Relaxed structures from a DFT study of S on As's site at the As core of the 30° Shockley partial in GaAs (F-43m)

They can include metastable forms and reference structures, such as a clean host or a free molecule. Learned potentials proposed many of the starting structures, and made any amorphous part.

The defect in the dipole's cell (As287Ga288S, charge +1), relaxed in r2SCAN:
576
Lattice="21.4436 -19.6645 0.9696 20.3312 19.6645 -0.8532 0 0 16.0337" pbc="T T T"
As 12.495 9.407 -0.361
Ga 28.732 10.225 -0.287
As 17.194 6.129 -0.183
As 24.155 6.124 -0.153
Ga 19.517 6.939 -0.151
Ga 26.462 6.938 -0.206
As 19.488 9.392 -0.164
As 26.432 9.395 -0.21
Ga 14.83 10.216 -0.233
Ga 21.805 10.204 -0.158
As 14.856 12.676 -0.206
Ga 24.111 13.474 -0.15
As 21.916 2.852 -0.072
Ga 17.262 3.678 -0.118
Ga 24.222 3.67 -0.099
As 21.804 12.659 -0.122
Ga 17.188 13.489 -0.132
As 24.135 15.929 -0.074
Ga 22.03 0.4 0.044
As 17.253 15.944 -0.046
Ga 19.583 16.779 -0.019
As 12.956 -0.455 0.141
Ga 15.222 0.407 0.052
Ga 26.862 -2.86 0.236
Ga 13.02 -2.904 0.28
As 31.644 -3.586 0.394
Ga 10.717 -6.303 0.471
Ga 31.624 -6.067 0.494
S 10.745 -3.876 0.477
As 8.385 -6.988 0.595
Ga 6.089 -2.897 0.722
Ga 34.001 -2.807 0.861
As 6.141 -0.429 0.862
Ga 3.898 0.446 0.969
As 41.225 -0.423 1.1
Ga 38.933 0.413 1.161
As 4.22 2.885 1.203
As 34.163 -0.364 1.279
Ga 6.582 3.682 1.265
As 6.638 6.139 1.368
Ga 34.488 3.748 1.505
As 34.525 6.193 1.535
Ga 8.981 6.93 1.557
Ga 11.329 10.255 1.617
As 11.428 2.808 1.684
As 32.19 2.995 1.674
As 13.69 6.13 1.721
Ga 29.908 6.992 1.67
As 29.889 9.436 1.695
As 9.6 -0.63 1.756
Ga 13.747 3.676 1.8
Ga 27.681 3.675 1.849
As 27.622 6.134 1.789
Ga 16.019 6.946 1.806
As 16.002 9.402 1.784
As 22.961 9.387 1.842
Ga 18.327 10.213 1.838
Ga 25.27 10.196 1.804
As 25.257 12.649 1.836
As 18.434 2.856 1.91
As 25.383 2.854 1.909
Ga 20.748 3.67 1.919
As 20.68 6.122 1.861
Ga 22.994 6.933 1.852
As 18.34 12.669 1.875
Ga 20.659 13.487 1.894
As 23.22 -0.421 2.047
As 30.043 -0.41 1.954
Ga 25.522 0.401 2.008
As 20.71 15.943 1.978
Ga 23.023 16.777 1.961
As 16.277 -0.413 2.115
Ga 11.778 0.403 2.089
Ga 18.58 0.41 2.068
As 18.73 -16.788 2.209
Ga 21.04 -15.957 2.176
As 21.041 -3.686 2.188
Ga 16.399 -2.862 2.203
Ga 23.356 -2.871 2.19
As 21.105 -13.502 2.251
Ga 16.498 -12.671 2.312
Ga 23.425 -12.684 2.261
As 16.503 -10.22 2.335
As 23.449 -10.228 2.288
Ga 18.813 -9.407 2.29
Ga 25.774 -9.415 2.332
As 18.79 -6.953 2.273
As 25.768 -6.959 2.305
Ga 14.166 -6.168 2.349
Ga 21.104 -6.138 2.256
As 14.09 -3.713 2.308
As 28.052 -3.68 2.284
Ga 30.374 -2.822 2.32
Ga 28.094 -6.136 2.377
Ga 9.539 -2.988 2.437
Ga 32.17 0.653 2.376
As 30.45 -10.259 2.483
Ga 11.867 -9.432 2.455
As 11.858 -6.967 2.494
As 32.794 -6.934 2.535
Ga 7.225 -6.215 2.627
As 7.25 -3.77 2.658
Ga 35.136 -6.149 2.757
As 35.192 -3.691 2.843
Ga 7.483 0.407 2.756
Ga 37.547 -2.888 2.938
As 2.833 -0.424 2.977
Ga 0.546 0.423 3.037
As 37.79 -0.435 3.147
Ga 35.507 0.368 3.244
As 7.801 2.82 3.257
As 35.616 2.858 3.46
Ga 10.172 3.589 3.612
As 10.165 6.072 3.594
Ga 33.374 6.996 3.556
As 12.495 9.406 3.649
Ga 31.083 3.845 3.688
As 31.049 6.262 3.679
Ga 12.494 6.933 3.7
Ga 28.732 10.214 3.722
As 14.93 2.858 3.847
As 28.841 2.859 3.841
As 17.192 6.127 3.826
Ga 26.464 6.941 3.8
As 19.491 9.394 3.844
As 26.429 9.394 3.798
Ga 14.828 10.222 3.776
As 14.848 12.684 3.806
As 21.918 2.852 3.933
Ga 17.258 3.675 3.895
Ga 24.221 3.667 3.908
As 24.159 6.121 3.854
Ga 19.515 6.939 3.858
Ga 21.808 10.208 3.851
As 21.816 12.666 3.884
Ga 17.18 13.49 3.882
Ga 24.127 13.485 3.86
As 24.186 15.945 3.927
Ga 22.063 0.401 4.041
Ga 28.914 0.377 3.979
As 17.236 15.945 3.975
Ga 19.562 16.777 3.996
As 19.766 -0.417 4.062
As 26.628 -0.424 4.056
Ga 15.064 0.418 4.091
As 22.183 -16.781 4.173
Ga 17.577 -15.963 4.231
Ga 24.511 -15.951 4.184
As 17.562 -3.688 4.208
As 24.53 -3.693 4.218
Ga 19.872 -2.868 4.178
As 12.737 -0.429 4.207
As 17.638 -13.504 4.299
As 24.583 -13.497 4.268
Ga 19.948 -12.683 4.264
Ga 26.915 -12.686 4.33
As 19.964 -10.226 4.292
As 26.951 -10.225 4.35
Ga 15.348 -9.414 4.349
Ga 22.282 -9.411 4.289
As 15.327 -6.963 4.342
As 22.265 -6.956 4.27
Ga 17.632 -6.141 4.276
Ga 24.587 -6.146 4.294
Ga 12.944 -2.872 4.31
Ga 26.849 -2.868 4.252
As 13.042 -10.226 4.43
As 29.299 -6.934 4.408
As 31.661 -3.584 4.399
Ga 29.285 -9.407 4.459
Ga 10.662 -6.155 4.499
Ga 31.63 -6.066 4.5
As 10.649 -3.676 4.496
As 8.379 -7 4.61
Ga 6.172 -2.9 4.729
As 6.414 -0.439 4.825
Ga 34.042 -2.844 4.854
Ga 4.084 0.42 4.94
Ga 32.256 0.649 4.86
As 41.153 -0.423 5.13
Ga 38.864 0.417 5.204
As 4.249 2.874 5.201
As 34.38 -0.43 5.275
Ga 6.596 3.676 5.259
As 6.648 6.137 5.363
Ga 34.508 3.756 5.482
As 34.53 6.2 5.54
As 32.227 2.975 5.637
Ga 8.987 6.932 5.557
Ga 11.329 10.258 5.625
As 11.388 2.791 5.716
As 13.679 6.117 5.735
Ga 29.901 6.999 5.71
As 29.887 9.438 5.715
Ga 13.727 3.656 5.817
Ga 27.67 3.678 5.827
As 27.616 6.135 5.798
Ga 16.012 6.939 5.814
As 15.999 9.397 5.79
Ga 18.326 10.209 5.845
Ga 25.267 10.192 5.814
As 30.244 -0.352 5.947
As 18.441 2.859 5.916
As 25.375 2.852 5.919
Ga 20.753 3.671 5.927
As 20.683 6.122 5.868
Ga 22.995 6.932 5.857
As 22.959 9.384 5.85
As 25.254 12.643 5.851
As 18.344 12.665 5.879
Ga 20.663 13.487 5.897
Ga 18.599 0.411 6.041
Ga 25.483 0.398 6.046
As 20.722 15.943 5.974
Ga 23.036 16.783 5.953
As 16.306 -0.418 6.061
As 23.192 -0.425 6.074
As 18.715 -16.785 6.221
Ga 21.03 -15.954 6.188
As 21.033 -3.687 6.199
Ga 16.412 -2.868 6.209
Ga 23.348 -2.874 6.201
As 21.1 -13.499 6.261
Ga 16.502 -12.666 6.318
Ga 23.419 -12.676 6.27
As 16.501 -10.215 6.347
As 23.449 -10.221 6.297
Ga 18.81 -9.404 6.3
Ga 25.777 -9.407 6.342
As 18.785 -6.951 6.285
As 25.775 -6.949 6.313
Ga 14.161 -6.161 6.346
Ga 21.098 -6.139 6.267
As 14.12 -3.708 6.286
As 28.075 -3.66 6.288
Ga 30.402 -2.785 6.318
Ga 11.624 0.395 6.279
Ga 11.872 -9.447 6.442
As 11.865 -7.004 6.442
Ga 28.105 -6.122 6.383
As 30.452 -10.258 6.489
As 32.791 -6.932 6.546
Ga 7.221 -6.218 6.639
Ga 9.513 -3.002 6.631
As 7.224 -3.778 6.719
Ga 35.131 -6.145 6.777
As 35.177 -3.687 6.879
As 2.871 -0.416 6.917
Ga 37.528 -2.875 6.96
Ga 0.579 0.423 6.993
Ga 7.349 0.441 6.954
As 37.706 -0.415 7.203
As 9.515 -0.61 7.258
Ga 35.41 0.448 7.335
As 7.758 2.857 7.288
As 35.597 2.908 7.48
Ga 10.147 3.611 7.631
As 10.156 6.087 7.605
Ga 33.369 6.993 7.567
Ga 31.085 3.724 7.674
As 31.068 6.178 7.677
Ga 12.49 6.939 7.708
As 12.496 9.41 7.656
Ga 28.719 10.217 7.73
As 28.813 2.882 7.839
As 17.198 6.135 7.833
Ga 26.456 6.93 7.811
As 26.424 9.383 7.807
Ga 14.832 10.218 7.784
As 14.858 12.678 7.811
Ga 29 0.437 7.912
As 21.914 2.85 7.945
As 14.951 2.857 7.852
Ga 17.266 3.686 7.899
Ga 24.22 3.666 7.918
As 24.151 6.119 7.864
Ga 19.519 6.942 7.865
As 19.489 9.395 7.853
Ga 21.805 10.206 7.859
As 21.805 12.661 7.895
Ga 17.189 13.49 7.885
Ga 24.112 13.476 7.867
As 24.14 15.931 7.944
As 26.699 -0.412 8.032
As 17.257 15.945 7.972
Ga 19.589 16.779 8
As 19.725 -0.415 8.081
Ga 15.219 0.421 8.069
Ga 22.028 0.398 8.061
As 22.192 -16.782 8.172
Ga 17.577 -15.957 8.247
Ga 24.519 -15.953 8.182
As 17.56 -3.684 8.226
As 24.537 -3.686 8.224
Ga 19.867 -2.866 8.193
As 12.973 -0.451 8.158
As 17.636 -13.499 8.31
As 24.587 -13.499 8.267
Ga 19.947 -12.681 8.275
Ga 26.921 -12.695 8.331
As 19.966 -10.224 8.3
Ga 22.283 -9.408 8.298
As 22.27 -6.953 8.277
Ga 17.619 -6.138 8.288
Ga 24.592 -6.14 8.3
Ga 12.986 -2.91 8.303
Ga 26.859 -2.86 8.252
As 13.026 -10.22 8.447
As 26.952 -10.231 8.356
Ga 15.336 -9.412 8.36
As 15.311 -6.959 8.351
As 29.295 -6.937 8.417
As 31.644 -3.585 8.411
Ga 29.284 -9.41 8.466
Ga 10.723 -6.304 8.488
Ga 31.624 -6.067 8.511
As 10.759 -3.894 8.497
As 8.39 -7.012 8.613
Ga 6.098 -2.895 8.741
Ga 34.001 -2.806 8.877
As 6.139 -0.424 8.88
Ga 3.9 0.447 8.986
As 41.226 -0.422 9.118
Ga 38.934 0.413 9.178
As 4.218 2.887 9.22
As 34.163 -0.363 9.296
Ga 6.577 3.692 9.282
As 6.636 6.147 9.385
Ga 34.487 3.751 9.524
As 34.522 6.196 9.556
Ga 8.981 6.934 9.573
Ga 11.329 10.257 9.634
As 11.429 2.816 9.698
As 32.189 2.995 9.692
As 13.691 6.135 9.738
Ga 29.906 6.989 9.687
As 29.889 9.43 9.709
As 9.584 -0.617 9.784
Ga 13.746 3.681 9.813
As 27.621 6.13 9.806
Ga 16.021 6.949 9.822
As 16.003 9.404 9.802
Ga 25.268 10.197 9.819
As 18.435 2.858 9.927
As 25.382 2.852 9.926
Ga 20.749 3.671 9.936
Ga 27.679 3.673 9.866
As 20.681 6.123 9.878
Ga 22.993 6.933 9.869
As 22.96 9.387 9.859
Ga 18.328 10.215 9.855
As 25.261 12.649 9.851
As 18.342 12.671 9.892
Ga 20.66 13.488 9.911
As 30.043 -0.409 9.971
Ga 25.521 0.399 10.025
As 20.719 15.944 9.998
Ga 23.035 16.776 9.982
As 16.281 -0.413 10.127
As 23.219 -0.422 10.064
Ga 11.766 0.406 10.086
Ga 18.581 0.411 10.085
As 18.729 -16.787 10.225
Ga 21.04 -15.956 10.192
As 21.039 -3.686 10.207
Ga 16.412 -2.864 10.23
Ga 23.354 -2.872 10.208
As 21.105 -13.501 10.267
Ga 16.495 -12.669 10.329
Ga 23.425 -12.684 10.277
As 23.449 -10.228 10.305
Ga 18.809 -9.405 10.307
Ga 25.774 -9.415 10.348
As 18.787 -6.952 10.29
As 25.767 -6.959 10.321
Ga 21.101 -6.138 10.273
As 14.119 -3.704 10.317
As 28.051 -3.68 10.3
Ga 30.373 -2.822 10.337
As 16.499 -10.218 10.352
Ga 14.156 -6.159 10.367
Ga 28.093 -6.136 10.394
Ga 9.549 -3.003 10.43
Ga 32.17 0.654 10.393
As 30.45 -10.256 10.5
Ga 11.872 -9.445 10.483
As 11.861 -6.999 10.51
As 32.795 -6.933 10.552
Ga 7.228 -6.206 10.627
As 7.252 -3.76 10.689
Ga 35.137 -6.148 10.774
Ga 7.495 0.421 10.763
As 35.193 -3.69 10.859
Ga 37.548 -2.888 10.954
As 2.835 -0.424 10.996
Ga 0.548 0.422 11.055
As 37.791 -0.434 11.164
Ga 35.507 0.368 11.261
As 7.795 2.831 11.274
As 35.616 2.858 11.477
Ga 10.167 3.592 11.621
As 10.164 6.075 11.611
Ga 33.374 6.997 11.583
Ga 31.083 3.845 11.707
As 31.049 6.262 11.697
Ga 12.494 6.934 11.716
As 12.496 9.407 11.666
Ga 28.732 10.213 11.731
As 17.192 6.127 11.843
Ga 26.464 6.941 11.815
As 26.429 9.394 11.813
Ga 14.828 10.222 11.794
As 14.848 12.684 11.823
As 14.929 2.858 11.861
As 28.841 2.859 11.858
Ga 17.258 3.675 11.911
Ga 24.221 3.667 11.925
As 24.159 6.121 11.87
Ga 19.515 6.939 11.875
As 19.491 9.394 11.861
Ga 21.809 10.209 11.867
As 21.818 12.667 11.902
Ga 17.18 13.49 11.899
Ga 24.129 13.486 11.872
Ga 28.914 0.377 11.996
As 21.918 2.852 11.95
As 17.236 15.945 11.991
As 24.198 15.945 11.956
Ga 19.563 16.777 12.012
As 19.767 -0.418 12.079
As 26.628 -0.424 12.073
Ga 15.065 0.417 12.099
Ga 22.064 0.401 12.059
As 22.184 -16.782 12.19
Ga 17.577 -15.963 12.248
Ga 24.511 -15.951 12.201
As 17.569 -3.69 12.236
As 24.53 -3.693 12.235
Ga 19.877 -2.868 12.203
As 12.738 -0.431 12.206
As 17.638 -13.504 12.315
As 24.583 -13.497 12.285
Ga 19.948 -12.683 12.28
Ga 26.915 -12.685 12.349
As 19.965 -10.226 12.308
Ga 22.282 -9.411 12.305
As 22.266 -6.957 12.286
Ga 17.633 -6.141 12.296
Ga 24.587 -6.146 12.31
Ga 12.946 -2.875 12.301
Ga 26.849 -2.868 12.269
As 26.951 -10.224 12.367
Ga 15.348 -9.414 12.369
As 15.327 -6.964 12.355
As 29.299 -6.934 12.425
As 31.661 -3.584 12.416
As 13.042 -10.226 12.463
Ga 29.285 -9.406 12.476
Ga 10.663 -6.153 12.494
Ga 31.63 -6.066 12.517
As 10.651 -3.674 12.528
As 8.38 -7.001 12.615
Ga 6.187 -2.901 12.745
As 6.419 -0.44 12.834
Ga 34.041 -2.844 12.87
Ga 32.256 0.648 12.877
Ga 4.088 0.419 12.958
As 41.153 -0.423 13.147
Ga 38.864 0.416 13.22
As 4.249 2.873 13.219
As 34.38 -0.431 13.291
Ga 6.596 3.676 13.277
As 6.648 6.136 13.383
Ga 34.51 3.753 13.501
As 34.533 6.196 13.561
Ga 8.986 6.931 13.575
Ga 11.329 10.257 13.642
As 11.385 2.79 13.729
As 32.228 2.975 13.655
Ga 29.903 7.001 13.727
As 29.887 9.443 13.729
Ga 13.726 3.652 13.831
Ga 27.671 3.68 13.844
As 13.678 6.114 13.751
As 27.617 6.138 13.815
Ga 16.011 6.937 13.831
As 15.998 9.395 13.807
Ga 25.269 10.191 13.829
As 18.439 2.857 13.933
As 25.376 2.854 13.936
Ga 20.752 3.67 13.944
As 20.683 6.122 13.885
Ga 22.995 6.932 13.874
As 22.96 9.385 13.867
Ga 18.326 10.208 13.862
As 25.252 12.642 13.866
As 18.343 12.664 13.896
Ga 20.662 13.486 13.913
As 30.244 -0.352 13.964
As 20.72 15.943 13.992
Ga 23.033 16.782 13.969
As 16.303 -0.419 14.074
As 23.193 -0.424 14.091
Ga 18.599 0.409 14.057
Ga 25.485 0.4 14.064
As 18.715 -16.785 14.238
Ga 21.03 -15.955 14.204
As 21.038 -3.687 14.22
Ga 16.411 -2.867 14.232
Ga 23.352 -2.874 14.22
As 21.101 -13.499 14.277
Ga 16.504 -12.668 14.335
Ga 23.42 -12.676 14.288
As 23.45 -10.221 14.313
Ga 18.814 -9.406 14.318
As 18.789 -6.953 14.303
As 25.776 -6.949 14.33
Ga 21.102 -6.14 14.285
As 14.105 -3.718 14.291
As 28.076 -3.661 14.305
Ga 30.402 -2.785 14.335
Ga 11.635 0.394 14.271
As 16.504 -10.217 14.364
Ga 25.777 -9.407 14.359
Ga 14.172 -6.17 14.363
Ga 28.105 -6.122 14.4
As 30.452 -10.259 14.507
Ga 11.868 -9.434 14.471
As 11.86 -6.971 14.458
As 32.791 -6.932 14.563
Ga 7.219 -6.229 14.638
Ga 9.524 -2.999 14.635
Ga 35.131 -6.146 14.794
As 7.242 -3.789 14.754
As 35.176 -3.687 14.895
As 2.872 -0.417 14.933
Ga 37.527 -2.876 14.975
Ga 0.579 0.423 15.01
Ga 7.348 0.424 14.963
As 37.706 -0.417 15.22
As 9.533 -0.623 15.279
As 7.763 2.842 15.303
Ga 35.41 0.445 15.351
As 35.599 2.904 15.497
Ga 10.148 3.606 15.648
As 10.155 6.083 15.622
Ga 33.369 6.992 15.584
Ga 31.086 3.725 15.691
As 31.069 6.18 15.694
Ga 12.49 6.935 15.725
Ga 29.001 0.438 15.929
As 14.943 2.845 15.869
As 28.814 2.883 15.855
As 26.701 -0.412 16.049
As 19.726 -0.415 16.097
As 22.192 -16.783 16.189
Ga 24.52 -15.954 16.198
As 17.559 -3.686 16.243
As 24.541 -3.686 16.242
Ga 19.869 -2.865 16.21
Ga 17.578 -15.959 16.264
As 17.638 -13.501 16.327
As 24.587 -13.5 16.284
Ga 19.949 -12.682 16.292
As 19.969 -10.226 16.317
Ga 22.286 -9.409 16.315
As 22.272 -6.954 16.294
Ga 17.627 -6.141 16.305
Ga 24.594 -6.14 16.318
Ga 26.921 -12.696 16.35
As 26.952 -10.233 16.374
Ga 15.341 -9.417 16.377
As 15.318 -6.963 16.368
As 29.295 -6.937 16.434
As 13.028 -10.216 16.464
Ga 29.284 -9.411 16.483
